Relaxed crystal structures

Y4AlN3 (P63/mmc), relaxed in r2SCAN+rVV10:
{"group": "P6_3/mmc", "cell": {"a": 3.469, "c": 26.626}, "sites": [["Y", "4e", 0, 0, 0.1555], ["Y", "4f", "1/3", "2/3", 0.0517], ["Al", "2c", "1/3", "2/3", 0.25], ["N", "2a", 0, 0, 0], ["N", "4f", "1/3", "2/3", 0.6078]]}

Hf4In2AlN2 (P63/mmc), relaxed in r2SCAN+rVV10:
{"group": "P6_3/mmc", "cell": {"a": 3.199, "c": 34.248}, "sites": [["In", "4f", "1/3", "2/3", 0.0383], ["Hf", "4f", "2/3", "1/3", 0.1095], ["N", "4e", 0, 0, 0.1468], ["Hf", "4f", "1/3", "2/3", 0.1837], ["Al", "2d", "2/3", "1/3", 0.25]]}

Hf4AlBi2N2 (P63/mmc), relaxed in r2SCAN+rVV10:
{"group": "P6_3/mmc", "cell": {"a": 3.267, "c": 36.123}, "sites": [["Bi", "4f", "1/3", "2/3", 0.0512], ["Hf", "4f", "2/3", "1/3", 0.1194], ["N", "4e", 0, 0, 0.1531], ["Hf", "4f", "1/3", "2/3", 0.188], ["Al", "2d", "2/3", "1/3", 0.25]]}

Hf4AlPb2N2 (P63/mmc), relaxed in r2SCAN+rVV10:
{"group": "P6_3/mmc", "cell": {"a": 3.236, "c": 36.711}, "sites": [["Pb", "4f", "1/3", "2/3", 0.0488], ["Hf", "4f", "2/3", "1/3", 0.1208], ["N", "4e", 0, 0, 0.1541], ["Hf", "4f", "1/3", "2/3", 0.1888], ["Al", "2d", "2/3", "1/3", 0.25]]}

Hf4AlPb2N2 (P-6m2), no spin, relaxed in r2SCAN+rVV10:
{"group": "P-6m2", "cell": {"a": 3.231, "c": 18.633}, "sites": [["Pb", "2h", "1/3", "2/3", 0.1026], ["Hf", "2i", "2/3", "1/3", 0.2452], ["N", "2g", 0, 0, 0.3111], ["Hf", "2h", "1/3", "2/3", 0.3793], ["Al", "1f", "2/3", "1/3", 0.5]]}

NaHf4AlSb2N2 (P63/mmc), relaxed in r2SCAN+rVV10:
{"group": "P6_3/mmc", "cell": {"a": 3.272, "c": 38.302}, "sites": [["Na", "2a", 0, 0, 0], ["Sb", "4f", "1/3", "2/3", 0.067], ["Hf", "4f", "2/3", "1/3", 0.1268], ["N", "4e", 0, 0, 0.159], ["Hf", "4f", "1/3", "2/3", 0.1914], ["Al", "2d", "2/3", "1/3", 0.25]]}

Hf4AlSb2N2 (P63/mmc), no spin, relaxed in r2SCAN+rVV10:
{"group": "P6_3/mmc", "cell": {"a": 3.231, "c": 35.79}, "sites": [["Sb", "4f", "1/3", "2/3", 0.0509], ["Hf", "4f", "2/3", "1/3", 0.1169], ["N", "4e", 0, 0, 0.1515], ["Hf", "4f", "1/3", "2/3", 0.187], ["Al", "2d", "2/3", "1/3", 0.25]]}

CsAl2Hf4N3 (P-3), relaxed in r2SCAN+rVV10:
{"group": "P-3", "cell": {"a": 5.467, "c": 27.993}, "sites": [["N", "1a", 0, 0, 0], ["N", "2d", "1/3", "2/3", -0.0007], ["Hf", "6g", 0.3338, -0.0039, 0.0484], ["N", "6g", 0.6593, -0.0071, 0.0934], ["Hf", "2c", 0, 0, 0.1369], ["Hf", "2d", "1/3", "2/3", 0.1502], ["Hf", "2d", "2/3", "1/3", 0.1372], ["Al", "6g", 0.3337, 0.1539, 0.2215], ["Cs", "2d", "1/3", "2/3", 0.3285], ["Cs", "1b", 0, 0, 0.5]]}

CsAl2Ti4N3 (P-3), no spin, relaxed in r2SCAN+rVV10:
{"group": "P-3", "cell": {"a": 5.114, "c": 28.153}, "sites": [["N", "1a", 0, 0, 0], ["N", "2d", "1/3", "2/3", -0.0001], ["Ti", "6g", 0.3338, -0.0017, 0.0447], ["N", "6g", 0.6647, -0.002, 0.0878], ["Ti", "2c", 0, 0, 0.1278], ["Ti", "2d", "1/3", "2/3", 0.1312], ["Ti", "2d", "2/3", "1/3", 0.1279], ["Al", "6g", 0.3337, 0.0252, 0.2082], ["Cs", "2d", "1/3", "2/3", 0.3296], ["Cs", "1b", 0, 0, 0.5]]}

CsAlTaSi2N5 (P3), relaxed in r2SCAN+rVV10:
{"group": "P3", "cell": {"a": 5.147, "c": 24.709}, "sites": [["Cs", "1a", 0, 0, 0], ["Cs", "1b", "1/3", "2/3", 0.192], ["N", "3d", 0.6658, -0.0009, 0.3022], ["Si", "3d", 0.3333, 0.0012, 0.3254], ["N", "3d", 0.3333, 0.0002, 0.3937], ["Ta", "1a", 0, 0, 0.445], ["Ta", "1b", "1/3", "2/3", 0.445], ["Ta", "1c", "2/3", "1/3", 0.445], ["N", "3d", 0.3334, 0, 0.4949], ["Al", "3d", 0.3334, 0.0001, 0.5662], ["N", "3d", 0.6667, -0.0003, 0.5987], ["Si", "3d", 0.6667, -0.0006, 0.6684], ["N", "3d", 0.3341, 0.0007, 0.69], ["Cs", "1c", "2/3", "1/3", 0.8145]]}

CsAlTaSi2N5 (P3), relaxed in r2SCAN+rVV10:
{"group": "P3", "cell": {"a": 5.075, "c": 24.632}, "sites": [["Cs", "1a", 0, 0, 0], ["Cs", "1b", "1/3", "2/3", 0.1974], ["N", "3d", 0.6659, -0.0008, 0.3087], ["Si", "3d", 0.3333, 0.001, 0.3323], ["N", "3d", 0.3334, 0.0003, 0.4007], ["Ta", "1a", 0, 0, 0.4524], ["Ta", "1b", "1/3", "2/3", 0.4524], ["Ta", "1c", "2/3", "1/3", 0.4525], ["N", "3d", 0.3328, -0.0006, 0.5072], ["Al", "3d", 0.6666, -0.0014, 0.5601], ["N", "1a", 0, 0, 0.5975], ["N", "1b", "1/3", "2/3", 0.5975], ["N", "1c", "2/3", "1/3", 0.5963], ["Si", "1a", 0, 0, 0.6661], ["Si", "1b", "1/3", "2/3", 0.6661], ["Si", "1c", "2/3", "1/3", 0.6643], ["N", "3d", 0.6667, 0.0018, 0.6901], ["Cs", "1c", "2/3", "1/3", 0.8002]]}

CsAlTaSi2N5 (P3m1), relaxed in r2SCAN+rVV10:
{"group": "P3m1", "cell": {"a": 5.856, "c": 27.958}, "sites": [["Cs", "1a", 0, 0, 0], ["N", "1b", "1/3", "2/3", 0.0969], ["N", "3d", 0.8341, 0.1659, 0.0965], ["Si", "1c", "2/3", "1/3", 0.1164], ["Si", "3d", 0.1672, 0.8328, 0.1173], ["N", "1c", "2/3", "1/3", 0.1771], ["N", "3d", 0.1667, 0.8333, 0.1777], ["Ta", "1a", 0, 0, 0.2233], ["Ta", "3d", 0.5003, 0.4997, 0.223], ["N", "1c", "2/3", "1/3", 0.2713], ["N", "3d", 0.167, 0.833, 0.2711], ["Al", "1b", "1/3", "2/3", 0.3186], ["Al", "3d", 0.8326, 0.1674, 0.3182], ["N", "1a", 0, 0, 0.3496], ["N", "3d", 0.5001, 0.4999, 0.3509], ["Si", "1a", 0, 0, 0.4095], ["Si", "3d", 0.4997, 0.5003, 0.4115], ["N", "1b", "1/3", "2/3", 0.4327], ["N", "3d", 0.8344, 0.1656, 0.4322], ["Cs", "1a", 0, 0, 0.5277], ["Cs", "1b", "1/3", "2/3", 0.69], ["Cs", "1c", "2/3", "1/3", 0.8396]]}

CsAlTaSi2N5 (Cm), relaxed in r2SCAN:
{"group": "Cm", "cell": {"a": 10.16, "b": 5.865, "c": 29.018, "beta": 90.98}, "sites": [["Cs", "2a", 0, 0, 0], ["Cs", "2a", 0.026, 0, 0.5116], ["Cs", "2a", 0.3434, 0, 0.6781], ["Cs", "2a", 0.6778, 0, 0.8298], ["Al", "2a", 0.1767, 0, 0.2032], ["Al", "2a", 0.6761, 0, 0.2028], ["Al", "4b", 0.4258, 0.249, 0.203], ["Ta", "2a", 0.0123, 0, 0.2948], ["Ta", "2a", 0.5122, 0, 0.295], ["Ta", "4b", 0.2658, 0.2499, 0.2951], ["Si", "2a", 0.0051, 0, 0.1151], ["Si", "2a", 0.3523, 0, 0.3981], ["Si", "2a", 0.5054, 0, 0.1132], ["Si", "2a", 0.8517, 0, 0.3972], ["Si", "4b", 0.1026, 0.2508, 0.3969], ["Si", "4b", 0.2548, 0.2505, 0.1132], ["N", "2a", 0.0079, 0, 0.1729], ["N", "2a", 0.1696, 0, 0.0933], ["N", "2a", 0.1858, 0, 0.417], ["N", "2a", 0.3444, 0, 0.2484], ["N", "2a", 0.3489, 0, 0.3395], ["N", "2a", 0.5078, 0, 0.1717], ["N", "2a", 0.6707, 0, 0.093], ["N", "2a", 0.6864, 0, 0.4166], ["N", "2a", 0.8441, 0, 0.2485], ["N", "2a", 0.849, 0, 0.339], ["N", "4b", 0.0958, 0.2504, 0.2488], ["N", "4b", 0.1, 0.2498, 0.3386], ["N", "4b", 0.2579, 0.2499, 0.1717], ["N", "4b", 0.4212, 0.2516, 0.0934], ["N", "4b", 0.437, 0.2511, 0.417]]}

CsAlWSi2N5 (P3m1), relaxed in r2SCAN+rVV10:
{"group": "P3m1", "cell": {"a": 5.793, "c": 28.522}, "sites": [["Cs", "1a", 0, 0, 0], ["N", "1b", "1/3", "2/3", 0.1112], ["N", "3d", 0.8339, 0.1661, 0.1108], ["Si", "1c", "2/3", "1/3", 0.1287], ["Si", "3d", 0.167, 0.833, 0.1292], ["N", "1c", "2/3", "1/3", 0.1894], ["N", "3d", 0.1666, 0.8334, 0.1897], ["W", "1a", 0, 0, 0.2332], ["W", "3d", 0.5, 0.5, 0.2331], ["N", "1c", "2/3", "1/3", 0.2794], ["N", "3d", 0.1669, 0.8331, 0.2794], ["Al", "1b", "1/3", "2/3", 0.3281], ["Al", "3d", 0.8329, 0.1671, 0.3278], ["N", "1a", 0, 0, 0.3577], ["N", "3d", 0.5001, 0.4999, 0.3584], ["Si", "1a", 0, 0, 0.4174], ["Si", "3d", 0.4998, 0.5002, 0.4186], ["N", "1b", "1/3", "2/3", 0.438], ["N", "3d", 0.8341, 0.1659, 0.4379], ["Cs", "1a", 0, 0, 0.5429], ["Cs", "1b", "1/3", "2/3", 0.6971], ["Cs", "1c", "2/3", "1/3", 0.8495]]}

CsAlWSi2N5 (P3), relaxed in r2SCAN+rVV10:
{"group": "P3", "cell": {"a": 5.019, "c": 24.859}, "sites": [["Cs", "1a", 0, 0, 0], ["Cs", "1b", "1/3", "2/3", 0.1874], ["N", "3d", 0.6662, -0.0005, 0.3142], ["Si", "3d", 0.3334, 0.0004, 0.3353], ["N", "3d", 0.3334, 0.0001, 0.4047], ["W", "1a", 0, 0, 0.4548], ["W", "1b", "1/3", "2/3", 0.4548], ["W", "1c", "2/3", "1/3", 0.4549], ["N", "3d", 0.3329, -0.0004, 0.5082], ["Al", "3d", 0.6667, -0.0009, 0.5634], ["N", "1a", 0, 0, 0.5988], ["N", "1b", "1/3", "2/3", 0.5988], ["N", "1c", "2/3", "1/3", 0.5981], ["Si", "1a", 0, 0, 0.6676], ["Si", "1b", "1/3", "2/3", 0.6676], ["Si", "1c", "2/3", "1/3", 0.6665], ["N", "3d", 0.3347, 0.0013, 0.69], ["Cs", "1c", "2/3", "1/3", 0.8111]]}

CsAlWSi2N5 (P1), relaxed in r2SCAN+rVV10:
{"group": "P1", "cell": {"a": 5.871, "b": 5.872, "c": 29.062, "alpha": 81.3, "beta": 81.32, "gamma": 60}, "sites": [["Cs", "1a", 0, 0, 0], ["Cs", "1a", -0.2187, 0.7728, 0.4505], ["Cs", "1a", 0.1863, 0.1834, 0.3015], ["Cs", "1a", 0.5936, 0.5904, 0.15], ["Al", "1a", 0.3429, 0.83, 0.6655], ["Al", "1a", 0.3451, 0.3242, 0.6652], ["Al", "1a", 0.841, 0.83, 0.6655], ["Al", "1a", 1.055, 0.0397, 0.5746], ["W", "1a", 0.1235, 0.6096, 0.7706], ["W", "1a", 0.125, 0.1094, 0.7699], ["W", "1a", 0.6235, 0.1092, 0.77], ["W", "1a", 0.6233, 0.6109, 0.7703], ["Si", "1a", 0.2395, 0.2248, 0.8734], ["Si", "1a", 0.2393, 0.7245, 0.8735], ["Si", "1a", 0.5567, 0.0328, 0.5771], ["Si", "1a", 0.5568, 0.5401, 0.5766], ["Si", "1a", 0.7389, 0.2253, 0.8729], ["Si", "1a", 0.7384, 0.7248, 0.8742], ["Si", "1a", 0.8449, 0.3245, 0.6652], ["Si", "1a", 1.0499, 0.5401, 0.5766], ["N", "1a", 0.2688, 0.7559, 0.8136], ["N", "1a", 0.2693, 0.2536, 0.8135], ["N", "1a", 0.3115, 0.2984, 0.7276], ["N", "1a", 0.313, 0.7962, 0.7279], ["N", "1a", 0.3946, 0.3789, 0.5624], ["N", "1a", 0.4107, 0.8717, 0.5601], ["N", "1a", 0.3954, 0.883, 0.8919], ["N", "1a", 0.3974, 0.3825, 0.891], ["N", "1a", 0.5234, 1.0066, 0.6391], ["N", "1a", 0.5366, 0.4995, 0.6406], ["N", "1a", 0.7678, 0.7554, 0.814], ["N", "1a", 0.7698, 0.2546, 0.8128], ["N", "1a", 0.8117, 0.3017, 0.7248], ["N", "1a", 0.8113, 0.7963, 0.728], ["N", "1a", 0.8887, 0.3959, 0.559], ["N", "1a", 0.8892, 0.8717, 0.5601], ["N", "1a", 0.8972, 0.3812, 0.8915], ["N", "1a", 0.897, 0.8835, 0.8916], ["N", "1a", 1.0149, 0.4995, 0.6407], ["N", "1a", 1.0142, 1.0198, 0.6425]]}
